Relaxed structures: P3121 GeO2(10-11) on P-421m BaSe3(001)

3 cells of GeO2(10-11) on 2 of BaSe3(001), with [1-10-1] along [110]; the film is strained by +3.2% and −1.1% in the plane and −0.2% along its normal. The learned potential PET-MAD placed the film on the substrate, for up to three pairs of terminations. DFT then relaxed up to 6 Å on each side of the interface, with the rest of the substrate held and the rest of the film rigid, and the same atoms of each slab alone.

The interface (24 Ba, 54 Ge, 108 O and 72 Se atoms), relaxed in r2SCAN+rVV10:
258
Lattice="7.3075 7.3075 0 -7.3075 7.3075 0 0 0 60.48" pbc="T T F"
Se -1.372 2.296 7.294
Se 1.35 5.029 7.303
Se -1.373 9.604 7.294
Se 1.35 12.337 7.303
Se -0.012 3.659 8.683
Se -0.012 10.967 8.683
Ba -0.002 0.019 9.218
Ba -3.657 3.667 9.215
Ba 3.65 3.667 9.215
Ba -0.002 7.326 9.218
Se -3.648 7.317 10.068
Se 3.659 7.317 10.068
Se -2.219 5.875 11.296
Se 5.088 5.875 11.296
Se -5.087 8.744 11.304
Se 2.22 8.744 11.304
Se -1.421 2.237 11.47
Se 1.414 5.074 11.467
Se -1.421 9.545 11.47
Se 1.414 12.381 11.467
Se 0 3.654 12.771
Se 0 10.961 12.771
Ba 0 0 13.496
Ba -3.654 3.654 13.496
Ba 3.654 3.654 13.496
Ba 0 7.308 13.496
Se -3.654 7.308 14.22
Se 3.654 7.308 14.22
Se -2.256 5.91 15.552
Se 5.051 5.91 15.552
Se -5.051 8.705 15.552
Se 2.256 8.705 15.552
Se -1.397 2.256 15.668
Se 1.397 5.051 15.668
Se -1.397 9.564 15.668
Se 1.397 12.359 15.668
Se 0 3.654 17
Se 0 10.961 17
Ba 0 0 17.724
Ba -3.654 3.654 17.724
Ba 3.654 3.654 17.724
Ba 0 7.308 17.724
Se -3.654 7.308 18.449
Se 3.654 7.308 18.449
Se -2.256 5.91 19.781
Se 5.051 5.91 19.781
Se -5.051 8.705 19.781
Se 2.256 8.705 19.781
Se -1.397 2.256 19.897
Se 1.397 5.051 19.897
Se -1.397 9.564 19.897
Se 1.397 12.359 19.897
Se 0 3.654 21.229
Se 0 10.961 21.229
Ba 0 0 21.953
Ba -3.654 3.654 21.953
Ba 3.654 3.654 21.953
Ba 0 7.308 21.953
Se -3.654 7.308 22.678
Se 3.654 7.308 22.678
Se -2.256 5.91 24.009
Se 5.051 5.91 24.009
Se -5.051 8.705 24.009
Se 2.256 8.705 24.009
Se -1.397 2.256 24.126
Se 1.397 5.051 24.126
Se -1.397 9.564 24.126
Se 1.397 12.359 24.126
Se 0 3.654 25.457
Se 0 10.961 25.457
Ba 0 0 26.182
Ba -3.654 3.654 26.182
Ba 3.654 3.654 26.182
Ba 0 7.308 26.182
Se 3.649 7.345 26.834
Se -3.689 7.2 26.894
Se 2.142 8.776 27.989
Se -5.025 8.714 28.071
Se -1.393 2.227 28.302
Se 1.425 5.055 28.254
Se 4.96 6.032 28.295
Se -2.402 5.857 28.432
Se 1.311 12.412 28.371
Se -1.472 9.5 28.451
Se -0.26 3.98 29.41
Se 0.016 10.874 29.613
Ba 3.38 10.542 30.358
Ba 0.433 0.972 30.885
Se 2.71 7.228 30.935
Se -4.068 9.881 31.174
Se 4.681 8.013 31.936
Se -5.476 5.589 31.973
Ba -2.163 7.189 32.079
Se 1.16 8.614 32.146
Ba -1.961 12.098 32.099
Se 1.587 3.902 32.221
O -0.404 0.806 33.263
O -0.665 5.747 33.33
O -0.553 10.492 33.346
O -2.302 3.763 34.33
Ge -5.408 5.632 34.274
O 5.168 6.157 34.444
Ge 1.799 8.141 34.407
O -2.294 8.657 34.378
Ge 1.854 3.362 34.487
O -3.906 6.542 34.63
Ge -0.94 4.837 34.737
O 2.202 6.46 34.722
Ge 6.546 7.307 34.713
Ge -0.881 9.687 34.803
O 3.433 4.069 34.914
O 3.317 8.861 34.918
O -5.181 8.986 34.909
O 2.167 11.35 34.972
O 0.552 13.541 35.221
Ge 3.703 5.758 35.311
Ge -3.698 8.147 35.297
Ge 3.674 10.53 35.302
O 0.429 3.878 35.364
O 0.405 8.6 35.373
O 6.055 8.26 36.108
O -1.408 5.787 36.158
O -1.33 10.677 36.178
O -3.202 3.379 36.986
O 4.002 5.944 37.013
O -3.269 8.264 36.976
O 2.309 3.771 37.726
O -4.983 6.182 37.731
O 2.295 8.644 37.742
Ge -0.914 5.624 37.818
Ge 6.423 8.07 37.803
Ge -0.899 10.507 37.857
O 0.617 6.42 38.149
O 0.638 1.544 38.185
O 0.635 11.274 38.206
O -0.602 3.986 38.339
Ge 3.654 4.762 38.252
Ge -3.64 7.162 38.275
Ge 3.666 9.598 38.268
O -0.581 13.722 38.274
O -0.62 8.858 38.353
Ge 0.929 3.2 38.637
Ge 0.915 8.065 38.639
Ge 0.938 12.933 38.633
O 5.04 8.61 38.736
O -2.261 6.212 38.779
O -2.277 11.109 38.754
O 3.213 5.753 39.611
O -4.095 8.188 39.611
O 3.213 10.624 39.611
O 1.382 3.349 40.326
O 1.382 8.22 40.326
O 1.382 13.092 40.326
O -0.358 1.325 41.118
O -0.358 6.197 41.118
O -0.358 11.069 41.118
Ge 3.733 5.629 41.279
Ge -3.574 8.065 41.279
Ge 3.733 10.501 41.279
O -2.034 3.986 41.544
O 5.274 6.422 41.544
O -2.034 8.858 41.544
Ge 0.998 2.298 41.663
Ge 0.998 7.17 41.663
Ge 0.998 12.042 41.663
O -3.263 6.415 41.751
O 4.044 8.851 41.751
O -3.263 11.287 41.751
Ge -1.729 5.628 42.042
Ge 5.579 8.063 42.042
Ge -1.729 10.499 42.042
O 2.375 6.223 42.209
O -4.933 8.659 42.209
O 2.375 11.095 42.209
O 0.559 3.317 43.009
O 0.559 8.188 43.009
O 0.559 13.06 43.009
O -1.272 5.785 43.724
O 6.035 8.22 43.724
O -1.272 10.656 43.724
O -3.012 3.761 44.516
O 4.296 6.197 44.516
O -3.012 8.633 44.516
Ge 1.079 3.193 44.677
Ge 1.079 8.065 44.677
Ge 1.079 12.937 44.677
O 2.62 3.986 44.942
O -4.688 6.422 44.942
O 2.62 8.858 44.942
O 1.39 1.544 45.149
Ge -1.656 4.734 45.061
O 1.39 6.415 45.149
Ge 5.652 7.17 45.061
Ge -1.656 9.606 45.061
O 1.39 11.287 45.149
Ge 2.925 5.628 45.44
Ge -4.383 8.063 45.44
Ge 2.925 10.499 45.44
O -0.279 3.788 45.607
O -0.279 8.659 45.607
O -0.279 13.531 45.607
O -2.095 5.753 46.407
O 5.212 8.188 46.407
O -2.095 10.624 46.407
O 3.381 5.784 47.122
O -3.926 8.22 47.122
O 3.381 10.656 47.122
O 1.642 3.761 47.914
O -5.665 6.197 47.914
O 1.642 8.633 47.914
Ge -1.53 5.673 48.045
Ge 5.778 8.108 48.045
Ge -1.53 10.544 48.045
O -0.047 1.663 48.218
O -0.047 6.535 48.218
O -0.047 11.407 48.218
Ge 2.897 4.816 48.469
Ge -4.411 7.252 48.469
Ge 2.897 9.688 48.469
O -1.262 4.062 48.623
O 6.045 6.497 48.623
O -1.262 8.933 48.623
Ge 0.281 3.236 48.908
Ge 0.281 8.108 48.908
Ge 0.281 12.979 48.908
O -2.932 6.292 49.092
O 4.375 8.728 49.092
O -2.932 11.163 49.092
O 2.379 5.904 49.69
O -4.929 8.34 49.69
O 2.379 10.776 49.69
O 0.839 3.425 50.523
O 0.839 8.297 50.523
O 0.839 13.168 50.523
O -0.937 1.47 50.987
O -0.937 6.341 50.987
O -0.937 11.213 50.987
Ge -2.594 5.972 51.059
Ge 4.714 8.408 51.059
Ge -2.594 10.844 51.059
O -2.903 4.306 51.313
O 4.405 6.742 51.313
O -2.903 9.178 51.313
Ge 2.838 5.942 51.399
Ge -4.47 8.378 51.399
Ge 2.838 10.814 51.399
O 3.396 4.337 51.828
O -3.912 6.773 51.828
O 3.396 9.209 51.828
Ge 0.15 2.59 51.979
Ge 0.15 7.461 51.979
Ge 0.15 12.333 51.979
O 1.561 1.573 52.405
O 1.561 6.445 52.405
O 1.561 11.316 52.405
O -0.607 3.467 53.148
O -0.607 8.339 53.148
O -0.607 13.21 53.148

The strained slab of P3121 GeO2(10-11) alone (54 Ge and 108 O atoms), relaxed in r2SCAN+rVV10:
162
Lattice="7.3075 7.3075 0 -7.3075 7.3075 0 0 0 33.6" pbc="T T F"
O 0.115 0.833 7.084
O 0.498 9.054 7.253
O -0.866 6.777 7.655
O -2.541 8.792 7.722
O 5.184 6.308 7.77
O -2.32 4.161 7.888
O 2.275 6.677 8.002
Ge 6.547 7.369 8.233
Ge 1.711 8.311 8.301
Ge -0.854 8.592 8.341
O 3.288 9.097 8.289
O -4.283 6.729 8.386
O 3.301 4.257 8.469
Ge -1.129 5.319 8.488
Ge 3.742 5.967 8.603
Ge -3.814 8.366 8.784
Ge 3.745 10.684 8.825
O 2.166 11.475 8.844
O -5.324 9.249 8.929
O 0.265 4.293 8.973
Ge 1.833 3.645 9.12
Ge -5.479 5.807 9.202
O 0.175 13.474 9.306
O -1.212 10.135 9.383
O 0.478 8.114 9.595
O 5.834 8.262 9.653
O -1.777 5.835 10.043
O 3.876 6.12 10.383
O -3.084 3.338 10.505
O -3.225 8.269 10.465
O 2.133 3.892 11.045
O -5.092 6.159 11.117
Ge -0.954 10.354 11.057
O 2.342 8.585 11.23
Ge 6.328 8.064 11.288
O 0.508 11.305 11.466
O 0.593 1.552 11.565
Ge 3.658 4.905 11.587
Ge -1.023 5.628 11.585
Ge -3.633 7.162 11.724
Ge 3.685 9.563 11.748
O 0.544 6.354 11.799
O -2.367 11.088 11.869
O -0.719 3.953 11.955
Ge 0.874 8.068 12.042
O -0.668 8.905 12.003
O -0.709 13.782 11.974
Ge 0.813 3.174 12.123
Ge 0.756 12.88 12.124
O 5.039 8.626 12.33
O -2.413 6.185 12.508
O 3.178 5.732 13.042
O -4.129 8.168 13.042
O 3.178 10.604 13.042
O 1.347 3.328 13.757
O 1.347 8.2 13.757
O 1.347 13.072 13.757
O -0.392 1.305 14.549
O -0.392 6.177 14.549
O -0.392 11.049 14.549
Ge 3.699 5.609 14.71
Ge -3.609 8.045 14.71
Ge 3.699 10.481 14.71
O -2.068 3.966 14.974
O 5.239 6.402 14.974
O -2.068 8.837 14.974
Ge 0.964 2.278 15.094
Ge 0.964 7.15 15.094
Ge 0.964 12.021 15.094
O -3.298 6.395 15.182
O 4.01 8.831 15.182
O -3.298 11.267 15.182
Ge -1.763 5.607 15.473
Ge 5.544 8.043 15.473
Ge -1.763 10.479 15.473
O 2.34 6.203 15.639
O -4.967 8.639 15.639
O 2.34 11.075 15.639
O 0.524 3.296 16.439
O 0.524 8.168 16.439
O 0.524 13.04 16.439
O -1.307 5.764 17.155
O 6.001 8.2 17.155
O -1.307 10.636 17.155
O -3.046 3.741 17.947
O 4.261 6.177 17.947
O -3.046 8.613 17.947
Ge 1.045 3.173 18.108
Ge 1.045 8.045 18.108
Ge 1.045 12.916 18.108
O 2.585 3.966 18.372
O -4.722 6.402 18.372
O 2.585 8.837 18.372
Ge -1.69 4.714 18.492
Ge 5.617 7.15 18.492
Ge -1.69 9.585 18.492
O 1.356 1.524 18.58
O 1.356 6.395 18.58
O 1.356 11.267 18.58
Ge 2.89 5.607 18.87
Ge -4.417 8.043 18.87
Ge 2.89 10.479 18.87
O -0.314 3.767 19.037
O -0.314 8.639 19.037
O -0.314 13.511 19.037
O -2.13 5.732 19.837
O 5.178 8.168 19.837
O -2.13 10.604 19.837
O 3.347 5.764 20.553
O -3.961 8.2 20.553
O 3.347 10.636 20.553
O 1.607 3.741 21.345
O -5.7 6.177 21.345
O 1.608 8.613 21.345
Ge -1.564 5.652 21.476
Ge 5.743 8.088 21.476
Ge -1.564 10.524 21.476
O -0.082 1.643 21.649
O -0.082 6.515 21.649
O -0.082 11.386 21.649
Ge 2.863 4.796 21.9
Ge -4.445 7.232 21.9
Ge 2.863 9.668 21.9
O -1.297 4.041 22.054
O 6.011 6.477 22.054
O -1.297 8.913 22.054
Ge 0.247 3.216 22.338
Ge 0.247 8.088 22.338
Ge 0.247 12.959 22.338
O -2.967 6.271 22.523
O 4.341 8.707 22.523
O -2.967 11.143 22.523
O 2.344 5.884 23.121
O -4.963 8.32 23.121
O 2.344 10.755 23.121
O 0.804 3.405 23.954
O 0.804 8.276 23.954
O 0.804 13.148 23.954
O -0.971 1.449 24.417
O -0.971 6.321 24.417
O -0.971 11.193 24.417
Ge -2.628 5.952 24.489
Ge 4.679 8.388 24.489
Ge -2.628 10.823 24.489
O -2.937 4.286 24.744
O 4.37 6.722 24.744
O -2.938 9.158 24.744
Ge 2.803 5.922 24.83
Ge -4.504 8.358 24.83
Ge 2.803 10.794 24.83
O 3.362 4.317 25.259
O -3.946 6.753 25.259
O 3.362 9.189 25.259
Ge 0.116 2.57 25.41
Ge 0.116 7.441 25.41
Ge 0.116 12.313 25.41
O 1.526 1.553 25.836
O 1.526 6.425 25.836
O 1.526 11.296 25.836
O -0.641 3.447 26.579
O -0.641 8.319 26.579
O -0.641 13.19 26.579
